Relaxed structures: amorphous SiO2/HfO2 with an oxide layer of 75% Li and 25% Be

Each slab has the added oxide between SiO2 below and HfO2 above. Learned potentials melted, quenched and relaxed it. DFT then relaxed only its middle, for up to 12 steps.

A slab (Be2Hf24Li6O101Si24), relaxed in r2SCAN:
157
Lattice="10.5 0 0 0 10.5 0 0 0 27" pbc="T T F"
O 0.8 4.905 5.043
O 2.121 7.28 5.027
O 3.674 9.359 5.332
O 4.831 1.484 5.436
O 0.813 2.128 5.388
O 10.127 7.461 5.398
O 3.021 3.514 5.504
Si 0.868 6.426 5.61
O 6.137 9.443 5.667
Si 1.425 3.586 5.791
O 0.05 10.174 5.801
Si 4.831 10.38 5.91
Si 3.241 7.932 5.999
Si 4.372 2.923 6.192
O 5.405 4.219 6.177
O 4.287 6.705 6.183
O 6.742 6.724 6.419
Si 9.913 8.779 6.351
Si 0.687 0.964 6.538
O 8.355 8.876 6.581
Si 6.857 8.357 6.663
Si 5.452 5.758 6.79
O 1.055 6.288 7.229
O 2.126 0.716 7.281
O 1.073 3.748 7.367
O 2.691 8.242 7.516
O 4.603 10.493 7.503
O 4.023 2.496 7.735
O 10.264 1.556 7.762
O 0.096 8.623 7.814
Si 3.498 0.993 8.133
Si 1.317 7.613 8.119
O 6.269 8.581 8.149
O 5.309 5.519 8.397
Si 0.381 2.865 8.521
O 6.829 3.135 8.908
O 9.522 3.735 8.942
Si 5.89 4.417 9.404
O 1.638 7.349 9.618
O 3.26 0.594 9.659
Si 8.145 3.664 9.762
Si 6.245 8.689 9.809
O 1.231 2.678 9.894
O 7.27 5.082 10.118
O 5.721 10.186 10.099
O 4.601 3.962 10.226
O 5.216 7.665 10.633
O 7.645 8.492 10.67
Si 4.368 0.211 10.802
O 1.318 5.074 10.893
Si 1.505 6.662 11.032
O 8.427 2.971 11.18
Si 1.4 3.523 11.309
O 4.69 1.599 11.483
Si 4.428 3.171 11.643
Li 7.55 6.259 11.584
O 0.184 7.304 11.661
O 3.782 9.534 11.759
O 2.834 7.04 11.851
Si 4.218 7.943 11.943
O 2.829 3.284 12.027
Si 8.188 8.984 12.195
O 9.205 5.248 12.305
O 9.433 9.917 12.319
O 0.216 3.11 12.364
Si 9.139 3.616 12.511
Li 0.55 0.253 12.565
O 5.531 3.819 12.572
Si 9.908 6.617 12.913
O 8.505 7.514 12.978
O 6.829 9.483 13.023
O 4.662 7.527 13.41
O 5.706 1.33 13.833
O 8.212 3.37 13.772
O 0.505 6.402 14.04
Li 2.66 7.077 13.954
Si 6.678 0.129 14.235
O 1.143 0.133 14.332
Hf 6.264 3.196 14.36
Li 6.048 8.203 14.353
Li 9.761 10.092 14.367
O 8.161 0.644 14.531
O 4.545 4.204 14.903
Be 2.138 9.673 14.978
Be 3.047 4.05 15.062
O 2.166 8.192 15.463
O 6.183 9.838 15.598
O 2.339 2.874 15.707
O 2.732 5.479 15.762
O 6.429 7.245 15.877
O 6.659 4.744 15.998
O 9.644 7.646 16.034
O 2.907 0.002 16.103
O 6.489 2.112 16.146
O 9.929 2.362 16.085
O 9.804 5.131 16.147
Hf 4.832 5.962 16.126
Hf 0.906 6.507 16.197
Hf 1.129 1.165 16.285
O 9.921 10.35 16.27
Hf 8.328 1.181 16.507
Hf 8.137 6.314 16.547
Li 4.616 0.997 16.63
O 4.398 7.717 17.241
Hf 6.189 8.885 17.473
Hf 2.824 9.04 17.527
Hf 2.785 3.669 17.62
Hf 9.935 3.729 17.609
Hf 9.811 8.924 17.639
O 4.471 2.598 17.743
Hf 6.317 3.491 17.669
O 1.077 7.799 17.768
O 1.174 2.519 17.944
O 1.149 5.113 17.946
O 4.694 5.104 17.898
O 7.966 7.809 17.898
O 8.183 2.606 17.965
O 7.949 10.308 17.971
O 1.154 10.353 18.033
O 8.099 5.093 18.117
O 4.654 10.142 18.068
O 2.846 3.926 19.698
O 6.343 3.928 19.7
O 9.845 3.922 19.702
O 2.845 9.174 19.714
O 6.344 9.175 19.714
O 9.845 9.171 19.713
O 2.846 1.2 19.901
O 6.348 1.2 19.904
O 9.846 1.195 19.906
O 2.845 6.452 19.899
O 6.351 6.452 19.904
O 9.848 6.45 19.9
Hf 1.097 0.086 20.198
Hf 4.596 0.087 20.198
Hf 8.095 0.085 20.2
Hf 1.096 5.338 20.184
Hf 4.597 5.34 20.184
Hf 8.098 5.338 20.187
Hf 2.847 2.676 21.283
Hf 6.347 2.676 21.285
Hf 9.847 2.671 21.286
Hf 2.847 7.919 21.293
Hf 6.348 7.921 21.295
Hf 9.848 7.918 21.293
O 1.097 1.528 21.716
O 4.597 1.529 21.714
O 8.097 1.527 21.719
O 1.099 3.966 21.655
O 4.593 3.968 21.655
O 8.092 3.965 21.657
O 1.096 6.772 21.715
O 4.596 6.773 21.713
O 8.102 6.772 21.718
O 1.097 9.213 21.669
O 4.595 9.213 21.669
O 8.092 9.212 21.671

A slab (Be2Hf24Li6O101Si24), relaxed in r2SCAN:
157
Lattice="10.5 0 0 0 10.5 0 0 0 27" pbc="T T F"
O 8.537 1.519 5.046
O 7.318 6.586 5.148
O 7.627 9.33 5.083
O 8.149 4.062 5.321
O 9.685 7.836 5.278
O 0.241 3.421 5.389
O 1.026 5.926 5.552
Si 9.214 2.897 5.705
O 5.529 4.662 5.693
Si 8.112 7.9 5.713
Si 7.677 0.293 5.777
O 2.837 4.144 5.94
Si 7.079 5.138 5.883
Si 0.442 7.311 6.131
O 6.146 0.677 6.21
Si 1.261 4.443 6.19
O 1.574 8.473 6.397
Si 4.309 4.074 6.619
O 4.557 2.524 6.931
O 8.451 0.153 7.195
O 9.367 2.627 7.303
O 7.882 7.853 7.334
Si 5.653 1.527 7.53
O 7.405 5.312 7.475
O 10.353 6.924 7.582
O 3.285 7.091 7.695
O 0.984 4.418 7.81
Si 2.449 8.462 7.78
Si 8.473 1.536 8.063
O 7.002 2.208 8.133
O 4.376 4.827 8.053
O 3.362 9.729 8.129
Si 7.291 6.694 8.323
O 5.745 7.101 8.471
Si 4.351 6.326 8.629
O 5.089 0.804 8.866
Si 0.129 7.388 9.138
O 1.427 8.408 9.057
O 9.284 1.149 9.397
Si 0.884 4.504 9.443
Si 3.952 10.367 9.507
O 7.905 6.42 9.77
Li 0.79 10.371 9.755
O 0.43 6.008 9.885
O 9.711 8.377 10.041
O 10.244 3.519 10.062
O 2.659 0.507 10.239
O 2.285 4.236 10.189
O 3.941 6.551 10.158
O 4.543 9.154 10.4
Si 9.895 2.044 10.633
Si 4.605 7.704 11.1
O 0.626 1.192 11.154
Si 7.445 6.434 11.348
O 6.101 7.335 11.507
O 8.659 2.102 11.689
Si 9.492 8.518 11.691
Si 2.83 4.147 11.753
O 4.418 4.251 11.845
Si 2.312 1.157 11.855
O 7.182 4.983 11.949
Li 2.1 8.829 11.872
O 8.694 9.913 11.858
O 6.415 0.688 12.135
O 3.968 1.174 12.137
O 8.607 7.228 12.137
O 2.133 2.78 12.319
Si 7.989 0.76 12.423
O 3.6 7.72 12.358
O 0.373 8.453 12.474
O 2.227 5.394 12.684
Li 8.542 3.762 12.88
O 1.958 10.419 12.862
Si 5.197 1.172 13.139
Hf 5.744 4.526 13.393
Si 3.11 6.567 13.476
O 5.538 2.627 13.776
O 8.178 1.009 13.977
O 4.423 5.874 14.113
O 9.786 3.197 14.178
Li 0.34 6.626 14.181
O 5.134 0.151 14.41
O 2.129 7.44 14.379
Hf 1.074 9.386 14.408
Be 9.419 1.72 14.576
Li 1.114 3.659 14.647
O 7.458 4.608 14.561
O 0.064 0.625 14.839
Li 6.985 0.173 15.083
O 10.141 8.079 15.101
O 0.309 5.226 15.52
Be 4.176 10.217 15.499
O 2.653 9.966 15.576
Hf 8.989 4.265 15.714
O 1.56 2.734 16.329
O 9.011 2.185 16.358
O 7.733 9.579 16.355
O 8.921 6.26 16.725
Hf 0.425 1.157 16.752
O 5.819 5.91 16.847
Hf 9.324 8.418 16.857
O 2.565 5.025 17.007
O 0.616 9.627 16.959
O 4.58 9.848 16.967
Hf 0.834 6.038 17.309
O 2.513 7.488 17.576
Hf 2.589 9.538 17.623
O 7.984 4.083 17.806
Hf 4.098 6.102 17.788
Hf 6.399 9.43 17.829
O 2.254 1.038 18.023
Hf 7.364 6.042 17.985
O 6.596 0.909 18.138
Hf 2.341 3.232 18.077
Hf 8.124 2.138 18.248
O 7.792 7.971 18.287
O 9.796 0.996 18.446
O 0.481 4.279 18.366
O 10.454 7.588 18.363
O 4.299 4.212 18.515
O 5.124 7.814 18.474
O 1.336 2.559 20.019
O 6.583 2.563 19.998
O 1.335 6.063 20.022
O 6.582 6.068 20.001
O 1.336 9.565 20.02
O 6.581 9.574 19.997
O 4.054 2.566 20.202
O 9.309 2.56 20.206
O 4.052 6.067 20.199
O 9.309 6.064 20.209
O 4.052 9.567 20.2
O 9.308 9.563 20.204
Hf 5.171 0.817 20.481
Hf 10.426 0.812 20.501
Hf 5.17 4.317 20.482
Hf 10.424 4.312 20.504
Hf 5.169 7.818 20.48
Hf 10.425 7.815 20.503
Hf 2.591 2.563 21.601
Hf 7.831 2.562 21.587
Hf 2.591 6.064 21.601
Hf 7.832 6.065 21.588
Hf 2.591 9.564 21.602
Hf 7.832 9.565 21.586
O 1.295 0.816 21.978
O 3.74 0.813 22.018
O 6.539 0.821 21.958
O 8.981 0.811 22.02
O 1.294 4.314 21.978
O 3.738 4.316 22.016
O 6.538 4.319 21.955
O 8.978 4.311 22.019
O 1.295 7.816 21.978
O 3.739 7.814 22.017
O 6.539 7.824 21.951
O 8.979 7.815 22.021

A slab (Be2Hf24Li6O101Si24), relaxed in r2SCAN:
157
Lattice="10.5 0 0 0 10.5 0 0 0 27" pbc="T T F"
O 0.289 7.352 5.06
O 8.168 8.371 5.058
O 7.539 0.433 5.218
O 5.524 9.154 5.189
O 8.546 5.795 5.267
O 2.95 8.216 5.264
O 7.878 3.098 5.593
Si 9.219 7.242 5.593
Si 7.068 9.426 5.66
O 3.415 0.221 5.92
Si 4.06 9.236 5.919
O 9.895 1.526 5.987
O 10.325 4.081 5.965
Si 1.636 7.568 5.986
Si 8.265 1.59 6.095
O 1.94 2.366 6.113
Si 8.732 4.411 6.086
Si 0.412 2.685 6.529
O 2.099 6.208 6.759
Si 2.875 1.327 6.964
O 9.375 7.399 7.21
O 1.203 8.597 7.176
O 7.112 9.356 7.292
O 4.313 8.902 7.47
O 4.19 2.051 7.61
O 8.316 4.594 7.63
O 7.849 1.303 7.674
O 6.359 6.764 7.788
O 9.588 9.929 7.923
Si 10.303 8.498 7.973
O 1.874 0.763 8.154
O 0.317 2.795 8.158
O 5.764 4.244 8.159
O 3.12 4.274 8.184
Si 2.657 5.803 8.233
Si 6.936 5.321 8.323
Si 8.041 10.284 8.259
Si 5.107 7.735 8.393
Si 4.426 3.384 8.512
O 3.954 6.67 8.689
Si 0.986 1.696 9.195
Li 9.389 4.342 9.325
O 1.606 6.063 9.411
O 10.382 7.979 9.493
O 7.498 5.35 9.821
O 5.587 8.269 9.847
O 7.929 10.272 9.852
O 10.246 1.061 9.989
O 4.454 2.933 10.041
O 1.907 2.403 10.302
Si 0.39 6.667 10.323
O 9.977 5.435 10.647
Si 9.075 0.355 10.88
Si 3.228 2.919 11.098
O 5.774 0.93 11.229
O 5.415 5.922 11.168
Si 6.845 5.19 11.329
Si 5.183 7.566 11.298
O 6.776 3.572 11.523
O 3.603 7.638 11.537
O 3.086 4.394 11.66
O 8.342 1.503 11.813
O 0.951 7.268 11.776
O 9.712 9.766 11.811
Si 6.798 2.021 11.944
O 3.548 1.867 12.321
Li 9.371 5.122 12.395
Hf 2.6 6.143 12.434
O 7.685 5.908 12.461
Si 4.853 0.865 12.618
O 6.048 8.058 12.574
Hf 0.063 8.652 13.227
Be 7.346 7.245 13.334
O 4.392 10.029 13.319
O 6.025 1.807 13.388
O 1.312 4.915 13.518
O 9.263 3.849 13.79
O 8.776 7.926 13.781
Li 9.428 1.821 13.906
Li 2.699 2.526 14.076
O 3.293 6.818 14.168
O 1.016 9.97 14.239
O 0.826 2.398 14.312
Si 0.274 3.913 14.31
Li 2.814 10.081 14.306
O 0.443 7.201 14.644
Hf 5.011 8.275 14.636
O 6.616 7.054 14.738
Be 9.432 7.007 14.881
Li 7.856 4.313 15.18
O 3.001 1.188 15.284
O 9.445 0.704 15.518
O 6.06 9.72 15.529
Hf 1.88 6.099 15.608
O 0.419 4.61 15.782
Hf 0.971 0.918 15.91
O 8.813 6.025 15.869
O 3.59 9.208 15.901
O 3.376 4.673 16.022
O 6.443 1.589 16.109
Hf 4.599 0.642 16.333
Hf 7.838 10.483 16.404
O 6.169 4.583 16.472
O 4.999 6.931 16.553
Si 4.739 5.309 16.72
Hf 7.181 6.92 16.772
O 1.983 7.32 17.033
O 8.086 8.601 16.956
O 8.484 3.334 17.086
O 1.378 2.422 17.17
O 4.488 2.466 17.517
Hf 9.669 4.797 17.486
O 1.346 10.186 17.527
Hf 6.641 2.706 17.717
Hf 2.788 8.931 17.807
Hf 2.734 3.514 18.024
O 7.767 0.879 18.126
O 4.356 10.328 18.111
O 1.113 4.984 18.159
O 4.289 5.109 18.243
O 8.049 5.789 18.183
O 2.744 1.936 19.748
O 6.24 1.933 19.747
O 9.743 1.931 19.747
O 2.736 7.184 19.743
O 6.243 7.181 19.744
O 9.745 7.181 19.745
O 2.742 4.658 19.938
O 6.243 4.656 19.938
O 9.743 4.653 19.934
O 2.743 9.91 19.939
O 6.242 9.906 19.936
O 9.743 9.905 19.936
Hf 0.994 0.526 20.23
Hf 4.494 0.526 20.231
Hf 7.993 0.523 20.229
Hf 0.992 5.775 20.227
Hf 4.492 5.773 20.226
Hf 7.994 5.773 20.227
Hf 2.742 3.19 21.331
Hf 6.242 3.188 21.33
Hf 9.743 3.189 21.329
Hf 2.741 8.438 21.327
Hf 6.242 8.438 21.326
Hf 9.743 8.438 21.328
O 0.993 1.898 21.702
O 4.493 1.899 21.703
O 7.992 1.897 21.698
O 0.992 7.147 21.7
O 4.489 7.148 21.694
O 7.994 7.147 21.697
O 0.99 4.34 21.756
O 4.492 4.34 21.756
O 7.994 4.339 21.757
O 0.991 9.589 21.756
O 4.493 9.588 21.756
O 7.992 9.588 21.756

A slab (Be2Hf24Li6O101Si24), relaxed in r2SCAN:
157
Lattice="10.5 0 0 0 10.5 0 0 0 28" pbc="T T F"
O 8.62 4.161 5.482
O 0.747 5.16 5.64
O 5.714 4.137 5.674
O 2.702 7.331 5.767
O 5.277 7.773 5.954
O 3.892 2.138 6.102
O 7.341 6.293 6.091
Si 7.195 4.681 6.152
Si 10.064 4.243 6.301
O 3.81 9.864 6.279
O 3.202 4.806 6.39
Si 2.022 5.938 6.357
Si 4.367 3.67 6.524
Si 3.845 8.242 6.521
O 0.061 2.708 6.651
O 7.486 8.92 6.74
Si 6.628 7.547 6.807
O 9.301 0.423 6.92
Si 3.911 0.792 7.06
Si 8.727 9.537 7.571
O 7.202 4.192 7.69
O 1.394 6.51 7.739
O 9.757 8.275 7.653
Si 9.943 1.676 7.775
O 9.688 4.899 7.753
O 2.667 0.768 8.07
O 5.21 1.019 8.056
O 4.679 3.568 8.114
O 3.847 7.892 8.126
O 6.277 7.185 8.374
Si 0.535 7.675 8.46
Si 8.517 4.153 8.61
O 8.979 2.593 8.726
O 1.433 8.998 8.704
O 0.371 0.977 8.906
Si 5.148 2.332 9.042
O 8.257 10.079 9.021
Si 1.675 0.043 9.107
Si 4.896 7.31 9.232
O 3.662 2.27 9.849
O 0.282 6.898 9.846
O 1.691 4.402 9.893
O 5.453 8.802 9.925
O 8.448 4.699 10.124
Si 7.033 9.427 10.075
O 6.214 2.416 10.262
O 4.551 6.217 10.293
Si 2.653 3.249 10.632
Si 1.089 5.739 10.641
O 2.245 10.493 10.612
O 7.835 8.185 10.679
O 6.773 0.1 11.127
O 1.612 2.358 11.519
O 3.647 4.139 11.528
O 2.303 6.406 11.519
Si 6.308 1.531 11.728
Si 8.898 4.937 11.686
Si 3.791 5.732 11.669
Li 4.051 10.309 11.685
O 10.494 5.348 11.755
Si 1.642 0.782 11.934
O 0.197 0.143 12.245
O 7.995 6.154 12.237
Si 8.085 7.773 12.221
O 4.857 1.4 12.416
O 9.669 8.149 12.434
O 8.86 3.817 12.78
O 7.232 1.889 12.974
O 4.585 5.947 13.018
O 2.708 0.469 13.061
Li 0.35 6.721 13.163
Si 10.47 9.34 13.202
O 7.098 8.334 13.312
O 1.35 8.594 13.604
Li 6.133 6.798 13.843
Be 4.648 4.615 13.911
O 3.459 3.61 14.151
Hf 3.815 1.744 14.255
Hf 7.999 3.063 14.399
O 6.086 4.324 14.443
O 9.619 9.735 14.49
Li 7.714 9.383 14.675
Li 1.508 3.228 14.899
O 0.178 6.604 15.014
O 9.463 1.931 15.09
O 2.052 1.432 15.35
O 3.14 6.553 15.383
Hf 1.646 7.933 15.476
O 8.459 4.848 15.662
O 5.793 6.827 15.783
Be 4.377 7.494 15.89
O 3.635 8.955 15.884
Hf 9.793 0.334 16.206
O 4.497 1.368 16.182
O 7.096 2.847 16.329
Hf 6.44 5.021 16.326
O 1.188 4.242 16.508
O 1.04 9.664 16.529
O 8.028 9.988 16.527
Hf 2.865 0.179 16.72
Hf 9.977 5.695 16.654
O 4.489 4.285 16.757
Hf 2.831 5.522 17.103
O 1.254 6.868 17.336
O 8.613 6.963 17.391
O 9.812 1.763 17.792
O 4.117 7.049 17.827
Hf 4.572 2.657 17.988
Hf 8.008 8.667 18.029
O 2.671 1.721 18.11
Hf 7.776 2.589 18.147
Hf 0.917 2.997 18.129
Li 0.797 8.469 18.344
O 6.487 4.259 18.43
O 6.168 1.575 18.537
O 9.858 4.354 18.473
Si 4.439 8.431 18.549
O 5.958 9.031 18.458
O 3.18 9.479 18.52
O 9.669 9.513 18.593
O 2.684 4.239 18.655
O 0.987 3.068 20.213
O 4.485 3.073 20.211
O 7.993 3.068 20.213
O 0.99 8.317 20.221
O 4.489 8.322 20.219
O 7.998 8.316 20.222
O 0.985 0.345 20.416
O 4.487 0.347 20.411
O 7.99 0.343 20.415
O 0.988 5.596 20.414
O 4.489 5.6 20.406
O 7.99 5.596 20.411
Hf 2.739 4.485 20.695
Hf 6.238 4.486 20.694
Hf 9.739 4.483 20.699
Hf 2.736 9.733 20.704
Hf 6.237 9.734 20.703
Hf 9.739 9.731 20.707
Hf 0.986 1.823 21.801
Hf 4.486 1.823 21.795
Hf 7.988 1.82 21.799
Hf 0.989 7.068 21.806
Hf 4.491 7.069 21.801
Hf 7.992 7.067 21.805
O 2.737 0.677 22.226
O 6.235 0.676 22.224
O 9.736 0.675 22.229
O 2.736 3.118 22.17
O 6.235 3.117 22.165
O 9.737 3.116 22.175
O 2.743 5.923 22.223
O 6.239 5.923 22.222
O 9.738 5.921 22.227
O 2.738 8.365 22.177
O 6.24 8.365 22.175
O 9.742 8.364 22.184

A slab (Be2Hf24Li6O101Si24), relaxed in r2SCAN:
157
Lattice="10.5 0 0 0 10.5 0 0 0 27" pbc="T T F"
O 6.755 5.609 5.183
O 3.919 6.022 5.173
O 9.316 6.219 5.19
O 10.026 8.776 5.189
O 8.464 3.611 5.357
O 1.366 6.71 5.355
O 8.96 0.891 5.572
Si 8.218 5.173 5.756
Si 10.4 7.28 5.757
O 2.693 2.35 5.87
O 5.055 3.831 5.924
Si 5.292 5.45 5.856
O 0.951 0.298 6.037
Si 9.948 10.167 6.04
Si 2.692 6.386 6.207
Si 8.991 2.382 6.276
Si 4.161 2.634 6.541
O 0.071 2.704 6.549
O 4.995 1.237 6.564
Si 1.38 1.749 6.635
O 3.12 7.67 7.101
O 5.401 6.365 7.223
O 5.299 9.043 7.175
O 2.547 5.173 7.3
O 8.339 5.241 7.375
O 10.437 7.407 7.388
O 9.418 9.768 7.538
O 8.08 2.36 7.63
Si 5.199 0.071 7.69
Si 4.609 7.704 7.758
O 3.86 3.095 8.064
O 1.715 1.569 8.199
O 6.625 0.3 8.398
Si 9.597 8.398 8.388
Si 3.162 4.442 8.628
O 3.906 0.121 8.669
O 8.208 7.57 8.657
Si 8.342 5.941 8.816
Si 7.258 1.763 8.866
Si 2.673 0.925 9.343
O 6.196 2.92 9.284
O 4.719 7.787 9.322
O 4.424 5.006 9.48
O 7.038 5.423 9.642
O 1.952 4.193 9.663
O 0.047 8.516 9.677
O 9.605 5.603 9.752
Si 5.853 4.369 9.951
O 8.217 1.498 10.127
Li 6.203 8.575 10.195
O 1.848 10.316 10.234
O 3.051 2.024 10.473
Li 3.88 8.725 10.568
Si 1.148 8.962 10.765
Si 2.127 3.273 11.003
O 2.273 7.931 11.271
O 8.306 9.693 11.314
Si 9.751 5.74 11.366
O 5.199 9.531 11.43
Si 8.099 0.824 11.594
O 0.795 2.698 11.635
O 5.697 4.143 11.552
O 0.795 5.62 11.735
O 9.179 7.211 11.855
Li 0.67 0.835 12.075
O 3.031 4.181 12.067
O 0.271 9.366 12.085
O 8.978 4.563 12.174
O 6.675 1.037 12.304
Si 9.232 8.772 12.303
O 9.298 1.403 12.52
Be 10.086 2.85 12.621
Hf 2.398 6.351 12.565
Si 4.586 4.391 12.694
Si 5.467 10.458 12.674
O 4.369 5.993 12.996
O 4.165 0.859 13.121
O 8.808 9.06 13.807
O 4.844 3.616 14.041
O 5.99 9.617 13.971
O 10.241 3.343 14.087
Hf 8.608 4.697 14.18
O 1.697 6.56 14.324
Li 9.055 0.658 14.359
O 7.461 6.393 14.371
Si 3.321 1.106 14.483
O 2.261 2.326 14.482
O 7.407 3.265 14.532
Li 5.336 6.163 14.639
O 2.444 10.277 14.829
Hf 7.163 8.356 14.899
O 10.268 1.045 15.735
O 4.498 1.409 15.694
Hf 0.795 2.842 15.815
Hf 5.862 3.167 15.771
O 9.855 5.086 15.839
O 5.547 7.666 16.061
O 0.243 8.2 16.147
O 5.283 5.059 16.215
Hf 1.083 6.31 16.217
Hf 1.072 10.127 16.343
O 7.992 9.166 16.463
O 2.063 4.432 16.565
Be 6.204 6.411 16.964
O 1.933 1.51 17.055
O 7.379 3.514 17.127
O 2.804 6.787 17.189
O 7.753 6.488 17.358
O 2.752 9.642 17.428
Hf 4.223 8.286 17.548
Hf 3.762 1.037 17.61
Hf 8.855 4.676 17.639
Hf 3.763 4.909 17.57
Hf 9.232 8.178 17.592
Li 9.442 1.283 17.765
O 4.629 2.989 17.826
O 10.237 3.146 17.832
O 10.378 6.413 18.042
O 10.313 9.908 18.066
O 5.16 10.03 18.068
O 5.137 6.468 18.177
O 3.884 1.239 19.703
O 9.134 1.244 19.7
O 3.888 4.74 19.703
O 9.137 4.745 19.702
O 3.89 8.245 19.706
O 9.141 8.237 19.703
O 1.159 1.239 19.896
O 6.409 1.24 19.899
O 1.163 4.74 19.898
O 6.413 4.741 19.897
O 1.168 8.239 19.897
O 6.415 8.238 19.899
Hf 0.045 2.99 20.184
Hf 5.295 2.99 20.187
Hf 0.047 6.49 20.187
Hf 5.299 6.489 20.187
Hf 0.048 9.988 20.183
Hf 5.296 9.988 20.188
Hf 2.63 1.238 21.285
Hf 7.88 1.24 21.285
Hf 2.63 4.737 21.287
Hf 7.882 4.74 21.286
Hf 2.634 8.238 21.288
Hf 7.884 8.238 21.287
O 1.481 2.987 21.713
O 3.922 2.989 21.655
O 6.732 2.991 21.714
O 9.172 2.992 21.653
O 1.484 6.489 21.717
O 3.925 6.487 21.656
O 6.735 6.489 21.716
O 9.176 6.489 21.659
O 1.483 9.987 21.712
O 3.925 9.99 21.661
O 6.734 9.988 21.713
O 9.174 9.991 21.651

A slab (Be2Hf24Li6O101Si24), relaxed in r2SCAN:
157
Lattice="10.5 0 0 0 10.5 0 0 0 28" pbc="T T F"
O 10.09 9.16 5.494
O 9.346 1.275 5.578
O 10.116 6.56 5.564
O 9.196 4.045 5.71
O 2.081 8.043 5.803
Si 0.441 7.893 6.075
O 7.469 5.895 6.244
Si 9.2 10.285 6.27
Si 9.087 5.543 6.355
O 4.703 9.292 6.394
O 7.614 9.796 6.366
Si 9.341 2.633 6.499
O 5.853 1.203 6.56
O 4.55 5.86 6.551
Si 3.198 8.731 6.876
Si 6.062 10.117 6.905
O 5.995 3.833 7.021
Si 6.083 5.442 7.017
O 0.166 2.857 7.401
Si 6.465 2.39 7.503
O 8.076 2.392 7.479
O 2.293 9.936 7.47
O 0.282 7.858 7.717
O 10.027 10.475 7.675
O 1.754 5.787 7.818
Si 3.392 6.002 7.752
O 9.614 5.577 7.932
O 3.493 7.612 8.028
Si 1.002 10.329 8.37
O 6.267 6.156 8.46
Si 0.398 6.431 8.527
O 6.15 9.936 8.522
O 3.85 4.76 8.722
Si 0.568 2.601 8.943
O 1.461 1.271 8.951
O 6.029 2.026 9.021
O 1.458 3.824 9.457
Si 6.521 0.584 9.628
O 1.02 9.384 9.697
O 8.117 0.622 9.943
O 9.792 2.634 9.935
Si 2.97 4.124 9.96
Si 6.574 6.163 10.096
O 0.438 6.432 10.109
O 8.089 6.542 10.399
O 6.187 4.72 10.769
O 3.461 9.963 10.759
Si 8.788 1.778 10.887
O 3.505 2.985 10.881
O 5.894 0.25 11.05
Li 9.322 5.314 10.971
O 2.773 5.422 11.015
O 5.59 7.146 11.039
Si 1.945 9.422 11.03
Si 1.558 6.42 11.306
O 7.632 2.753 11.412
O 2.124 7.887 11.542
Li 2.69 1.504 11.62
Li 8.396 7.896 11.579
Si 4.614 10.261 11.877
O 9.562 1.208 12.138
Si 6.695 3.876 12.073
O 1.354 10.398 12.127
Li 3.967 4.274 12.256
O 0.603 5.901 12.512
Si 5.613 7.477 12.649
O 9.914 8.27 12.715
O 5.065 8.991 12.759
O 4.095 0.904 12.875
O 5.425 3.457 12.936
O 7.762 4.791 12.982
O 7.217 7.333 13.107
Hf 10.097 10.204 13.312
Si 0.075 7.042 13.582
O 4.893 6.647 13.826
Si 7.795 6.077 14.005
O 8.354 10.437 14.311
Hf 5.18 1.829 14.362
O 7.083 2.167 14.374
O 9.349 6.353 14.381
O 1.324 7.54 14.43
Be 8.416 1.506 14.571
O 0.79 10.372 14.805
Li 7.777 3.656 15.039
O 9.565 2.424 15.091
Li 1.815 1.446 15.237
Be 7.106 10.057 15.341
O 7.098 5.618 15.413
O 5.636 0.216 15.48
Hf 2.121 8.992 15.562
O 3.097 0.247 15.744
O 4.237 2.907 15.7
O 6.858 8.468 15.682
Hf 5.266 6.975 15.891
O 1.12 4.555 16.082
O 3.99 8.415 16.327
O 3.861 5.442 16.438
O 7.803 0.103 16.803
Hf 10.209 3.195 16.774
O 1.246 1.909 16.932
O 7.871 3.351 16.914
Si 2.283 5.258 16.938
O 0.74 8.923 16.954
Hf 4.402 10.418 17.235
O 1.786 6.701 17.429
O 8.936 7.012 17.431
Hf 7.561 8.634 17.549
Hf 4.398 3.474 17.561
O 6.342 6.907 17.62
Hf 7.689 5.311 17.662
O 5.396 1.713 17.84
Hf 0.619 0.325 17.86
Hf 7.537 1.626 17.969
O 9.547 1.71 18.14
O 2.585 4.22 18.215
Hf 0.176 7.445 18.225
O 5.961 4.387 18.31
O 9.525 4.624 18.295
O 5.925 9.538 18.33
O 2.526 10.122 18.312
O 9.461 9.348 18.429
O 0.672 0.574 19.943
O 4.183 0.569 19.948
O 7.683 0.573 19.945
O 0.667 5.821 19.94
O 4.183 5.818 19.942
O 7.671 5.824 19.943
O 0.672 3.298 20.134
O 4.175 3.292 20.132
O 7.673 3.297 20.136
O 0.677 8.548 20.13
O 4.18 8.545 20.135
O 7.678 8.546 20.14
Hf 2.424 4.411 20.421
Hf 5.924 4.415 20.426
Hf 9.421 4.416 20.424
Hf 2.428 9.664 20.427
Hf 5.931 9.664 20.429
Hf 9.428 9.668 20.427
Hf 0.673 1.831 21.525
Hf 4.176 1.83 21.527
Hf 7.675 1.83 21.526
Hf 0.674 7.081 21.52
Hf 4.177 7.078 21.524
Hf 7.677 7.078 21.528
O 2.425 0.539 21.894
O 5.932 0.54 21.898
O 9.428 0.54 21.901
O 2.425 5.789 21.886
O 5.926 5.789 21.9
O 9.422 5.79 21.896
O 2.424 2.98 21.952
O 5.921 2.982 21.955
O 9.423 2.982 21.953
O 2.425 8.228 21.952
O 5.925 8.23 21.957
O 9.431 8.231 21.953
